Relaxed point defects in GaPt2Se6 (C2/m)

Each is one defect in a periodic cell, named by the atoms that it adds and removes. Nearby atoms may have rearranged, and its site needn't be the most stable one. Unless it was free, the lattice is the bulk crystal's, which may come from another functional.

One Se vacancy (Ga6Pt12Se35), relaxed in r2SCAN+D4:
53
Lattice="9.6912 -5.606 0.0574 -19.3823 0 -0.1148 19.2651 0 -10.2215" pbc="T T T"
Pt 6.307 -3.727 -10.264
Pt 15.998 -1.879 -10.206
Pt 12.732 0 -10.207
Ga 19.207 0 -10.197
Se 14.888 -3.774 -8.971
Se 5.197 -1.832 -9.028
Se 2.043 0 -9.009
Se 8.388 -3.68 -8.883
Se 11.747 -1.897 -8.9
Se 14.899 0 -8.938
Se 21.438 -3.709 -8.842
Se 18.08 -1.926 -8.826
Se 1.125 -1.851 -6.5
Se -2.257 0 -6.529
Se 10.777 0 -6.487
Se 10.816 -3.755 -6.442
Se 17.153 -3.769 -6.364
Se 4.295 -3.725 -6.447
Se 13.987 -1.881 -6.39
Se 7.462 -1.837 -6.421
Se 4.317 0 -6.396
Pt -6.503 0 -5.25
Pt -3.245 -1.868 -5.186
Ga -0.087 0 -5.187
Ga -0.029 -3.733 -5.143
Pt 6.446 -3.738 -5.129
Pt 12.91 -3.732 -5.075
Pt 3.219 -1.874 -5.132
Ga 9.662 -1.873 -5.086
Pt 6.45 0 -5.06
Se -4.339 -3.709 -3.869
Se -7.499 -1.85 -3.893
Se -4.356 0 -3.942
Se 2.192 -3.756 -3.836
Se 5.352 -1.897 -3.812
Se -1.167 -1.849 -3.792
Se -10.855 0 -3.809
Se 2.281 0 -3.774
Se 8.525 -3.757 -3.734
Se -8.594 -3.77 -1.482
Se -15.198 0 -1.493
Se 1.097 -1.836 -1.425
Se -2.243 -3.772 -1.268
Se -5.411 -1.85 -1.302
Se -11.935 -1.834 -1.325
Se -2.248 0 -1.302
Se 4.28 -3.756 -1.245
Se -8.707 0 -1.206
Pt -6.526 -3.75 -0.075
Ga 0.024 -3.558 -0.09
Ga -9.667 -2.048 -0.147
Pt -13.044 0 -0.115
Pt 3.166 -1.856 -0.018
